Relaxed structures: R-3m Bi2Se3(0001) on P63mc CdS(0001)A

4 cells of Bi2Se3(0001) on 4 of CdS(0001)A, with [11-20] along [11-20]; the film is strained by +0.0% and +0.0% in the plane and +0.1% along its normal. The learned potential PET-MAD placed the film on the substrate, for up to three pairs of terminations. DFT then relaxed up to 6 Å on each side of the interface, with the rest of the substrate held and the rest of the film rigid, and the same atoms of each slab alone.

The interface (24 Bi, 28 Cd, 28 S and 36 Se atoms), relaxed in r2SCAN+rVV10:
116
Lattice="8.2985 0 0 -4.1492 7.1867 0 0 0 64.8" pbc="T T F"
Cd -0.062 2.398 6.841
S 4.138 4.802 7.772
S 1.906 1.29 8.138
S 6.316 1.287 8.137
S -0.014 4.655 8.138
Cd 4.098 2.542 8.797
Cd 2.188 5.937 8.796
Cd -2.219 5.955 8.813
Cd -0.033 2.427 9.542
S 4.149 2.393 11.407
S -2.072 5.99 11.417
S 2.072 5.99 11.41
S 0.002 2.389 11.915
Cd 2.075 1.198 12.332
Cd 6.224 1.198 12.332
Cd 0 4.791 12.332
Cd 4.149 4.791 12.332
S 2.075 1.198 14.873
S 6.224 1.198 14.873
S 0 4.791 14.873
S 4.149 4.791 14.873
Cd 0 2.396 15.713
Cd 4.149 2.396 15.713
Cd -2.075 5.989 15.713
Cd 2.075 5.989 15.713
S 0 2.396 18.254
S 4.149 2.396 18.254
S -2.075 5.989 18.254
S 2.075 5.989 18.254
Cd 2.075 1.198 19.093
Cd 6.224 1.198 19.093
Cd 0 4.791 19.093
Cd 4.149 4.791 19.093
S 2.075 1.198 21.634
S 6.224 1.198 21.634
S 0 4.791 21.634
S 4.149 4.791 21.634
Cd 0 2.396 22.474
Cd 4.149 2.396 22.474
Cd -2.075 5.989 22.474
Cd 2.075 5.989 22.474
S -0.023 2.412 25.026
S 4.174 2.413 25.027
S -2.077 5.966 25.026
S 2.072 5.992 24.97
Cd 2.075 1.203 25.765
Cd 6.223 1.148 25.894
Cd 0.041 4.821 25.891
Cd 4.1 4.823 25.894
S 2.085 1.205 28.342
S 6.236 0.992 28.428
S 0.193 4.906 28.423
S 3.961 4.911 28.427
Cd -0.112 2.475 28.569
Cd 4.287 2.479 28.572
Cd -2.07 5.849 28.571
Se 2.073 6.012 31.484
Se 0.003 2.416 31.574
Se 4.14 2.415 31.574
Se -2.077 6.021 31.572
Bi 2.073 1.22 33.126
Bi 6.225 1.183 33.085
Bi 0.032 4.832 33.084
Bi 4.119 4.832 33.084
Se 0 0.02 35.031
Se 4.154 0.02 35.029
Se -2.071 3.614 35.045
Se 2.076 3.617 35.03
Bi 0.011 2.412 36.965
Bi 4.16 2.412 36.965
Bi -2.064 6.005 36.965
Bi 2.085 6.005 36.965
Se 2.085 1.214 38.526
Se 6.234 1.214 38.526
Se 0.011 4.808 38.526
Se 4.16 4.808 38.526
Se 0.011 0.017 41.276
Se 4.16 0.017 41.276
Se -2.064 3.61 41.276
Se 2.085 3.61 41.276
Bi 0.011 2.412 42.837
Bi 4.16 2.412 42.837
Bi -2.064 6.005 42.837
Bi 2.085 6.005 42.837
Se 2.085 1.214 44.775
Se 6.234 1.214 44.775
Se 0.011 4.808 44.775
Se 4.16 4.808 44.775
Bi 0.011 0.017 46.713
Bi 4.16 0.017 46.713
Bi -2.064 3.61 46.713
Bi 2.085 3.61 46.713
Se 0.011 2.412 48.274
Se 4.16 2.412 48.274
Se -2.064 6.005 48.274
Se 2.085 6.005 48.274
Se 2.085 1.214 51.024
Se 6.234 1.214 51.024
Se 0.011 4.808 51.024
Se 4.16 4.808 51.024
Bi 0.011 0.017 52.584
Bi 4.16 0.017 52.584
Bi -2.064 3.61 52.584
Bi 2.085 3.61 52.584
Se 0.016 2.415 54.503
Se 4.165 2.415 54.503
Se -2.059 6.009 54.503
Se 2.09 6.009 54.503
Bi 2.091 1.22 56.438
Bi 6.241 1.22 56.438
Bi 0.017 4.814 56.438
Bi 4.166 4.814 56.438
Se 0.019 0.023 57.976
Se 4.168 0.023 57.976
Se -2.056 3.616 57.976
Se 2.093 3.616 57.976

The strained slab of R-3m Bi2Se3(0001) alone (24 Bi and 36 Se atoms), relaxed in r2SCAN+rVV10:
60
Lattice="8.2985 0 0 -4.1492 7.1867 0 0 0 40.32" pbc="T T F"
Se 0.001 2.421 6.958
Se 4.151 2.421 6.958
Se -2.073 6.015 6.958
Se 2.076 6.015 6.958
Bi 2.075 1.224 8.497
Bi 6.224 1.224 8.497
Bi 0 4.817 8.497
Bi 4.149 4.817 8.497
Se 0.004 0.024 10.435
Se 4.153 0.024 10.435
Se -2.071 3.618 10.435
Se 2.078 3.618 10.435
Bi 0.002 2.42 12.352
Bi 4.151 2.42 12.352
Bi -2.073 6.013 12.352
Bi 2.077 6.013 12.352
Se 2.077 1.222 13.912
Se 6.226 1.222 13.912
Se 0.002 4.815 13.912
Se 4.151 4.815 13.912
Se 0.002 0.024 16.663
Se 4.151 0.024 16.663
Se -2.073 3.617 16.663
Se 2.077 3.617 16.663
Bi 0.002 2.42 18.223
Bi 4.151 2.42 18.223
Bi -2.073 6.013 18.223
Bi 2.077 6.013 18.223
Se 2.077 1.222 20.161
Se 6.226 1.222 20.161
Se 0.002 4.815 20.161
Se 4.151 4.815 20.161
Bi 0.002 0.024 22.099
Bi 4.151 0.024 22.099
Bi -2.073 3.617 22.099
Bi 2.077 3.617 22.099
Se 0.002 2.42 23.66
Se 4.151 2.42 23.66
Se -2.073 6.013 23.66
Se 2.077 6.013 23.66
Se 2.077 1.222 26.41
Se 6.226 1.222 26.41
Se 0.002 4.815 26.41
Se 4.151 4.815 26.41
Bi 0.002 0.024 27.971
Bi 4.151 0.024 27.971
Bi -2.073 3.617 27.971
Bi 2.077 3.617 27.971
Se 0.007 2.423 29.889
Se 4.156 2.423 29.889
Se -2.068 6.017 29.889
Se 2.082 6.017 29.889
Bi 2.083 1.228 31.824
Bi 6.232 1.228 31.824
Bi 0.008 4.822 31.824
Bi 4.157 4.822 31.824
Se 0.01 0.031 33.362
Se 4.159 0.031 33.362
Se -2.064 3.624 33.362
Se 2.085 3.624 33.362

The interface (24 Bi, 28 Cd, 28 S and 36 Se atoms), relaxed in r2SCAN+rVV10:
116
Lattice="8.2985 0 0 -4.1492 7.1867 0 0 0 64" pbc="T T F"
S 2.058 1.144 6.859
S -0.062 4.819 6.861
S 4.183 4.824 6.863
Cd 0.375 2.621 7.843
Cd 3.745 2.622 7.839
Cd 2.059 5.546 7.838
Cd -2.087 5.992 7.82
S -0.014 2.397 10.333
S 4.146 2.396 10.331
S 2.067 5.999 10.329
S -2.083 5.993 10.384
Cd 2.066 1.191 11.166
Cd 6.214 1.201 11.165
Cd -0.017 4.802 11.165
Cd 4.15 4.799 11.165
S 2.075 1.198 13.707
S 6.224 1.198 13.707
S 0 4.791 13.707
S 4.149 4.791 13.707
Cd 0 2.396 14.546
Cd 4.149 2.396 14.546
Cd -2.075 5.989 14.546
Cd 2.075 5.989 14.546
S 0 2.396 17.087
S 4.149 2.396 17.087
S -2.075 5.989 17.087
S 2.075 5.989 17.087
Cd 2.075 1.198 17.927
Cd 6.224 1.198 17.927
Cd 0 4.791 17.927
Cd 4.149 4.791 17.927
S 2.075 1.198 20.468
S 6.224 1.198 20.468
S 0 4.791 20.468
S 4.149 4.791 20.468
Cd 0 2.396 21.307
Cd 4.149 2.396 21.307
Cd -2.075 5.989 21.307
Cd 2.075 5.989 21.307
S 0 2.396 23.848
S 4.149 2.396 23.848
S -2.075 5.989 23.848
S 2.075 5.989 23.848
Cd 0.001 4.808 24.644
Cd 2.083 1.194 24.698
Cd 6.209 1.19 24.688
Cd 4.149 4.795 24.699
S 6.042 1.085 27.218
S 2.048 1.202 27.235
S 0.043 4.795 27.16
S 4.235 4.84 27.244
Cd -0.155 2.304 27.802
Cd -1.975 5.988 28.105
Cd 4.074 2.473 28.162
Cd 2.116 5.882 28.157
S -0.661 3.213 30.164
Se 1.728 3.398 30.177
Se 4.778 2.694 30.74
Se -1.487 6.468 30.743
Se 2.847 6.526 30.786
Bi 4.849 5.015 32.227
Bi 2.228 1.63 32.257
Bi -0.92 1.661 32.283
Bi 0.764 5.352 32.452
Se 2.689 3.946 34.173
Se -1.368 3.965 34.194
Se 4.848 0.27 34.264
Se 0.694 0.137 34.44
Bi 0.685 2.664 36.209
Bi 4.834 2.664 36.209
Bi -1.39 6.257 36.209
Bi 2.759 6.257 36.209
Se 2.759 1.466 37.77
Se 6.909 1.466 37.77
Se 0.685 5.059 37.77
Se 4.834 5.059 37.77
Se 0.685 0.268 40.52
Se 4.834 0.268 40.52
Se -1.39 3.861 40.52
Se 2.759 3.861 40.52
Bi 0.685 2.664 42.081
Bi 4.834 2.664 42.081
Bi -1.39 6.257 42.081
Bi 2.759 6.257 42.081
Se 2.759 1.466 44.018
Se 6.909 1.466 44.018
Se 0.685 5.059 44.018
Se 4.834 5.059 44.018
Bi 0.685 0.268 45.956
Bi 4.834 0.268 45.956
Bi -1.39 3.861 45.956
Bi 2.759 3.861 45.956
Se 0.685 2.664 47.517
Se 4.834 2.664 47.517
Se -1.39 6.257 47.517
Se 2.759 6.257 47.517
Se 2.759 1.466 50.267
Se 6.909 1.466 50.267
Se 0.685 5.059 50.267
Se 4.834 5.059 50.267
Bi 0.685 0.268 51.828
Bi 4.834 0.268 51.828
Bi -1.39 3.861 51.828
Bi 2.759 3.861 51.828
Se 0.69 2.667 53.746
Se 4.839 2.667 53.746
Se -1.385 6.261 53.746
Se 2.764 6.261 53.746
Bi 2.766 1.472 55.681
Bi 6.915 1.472 55.681
Bi 0.691 5.066 55.681
Bi 4.84 5.066 55.681
Se 0.693 0.275 57.219
Se 4.842 0.275 57.219
Se -1.382 3.868 57.219
Se 2.768 3.868 57.219
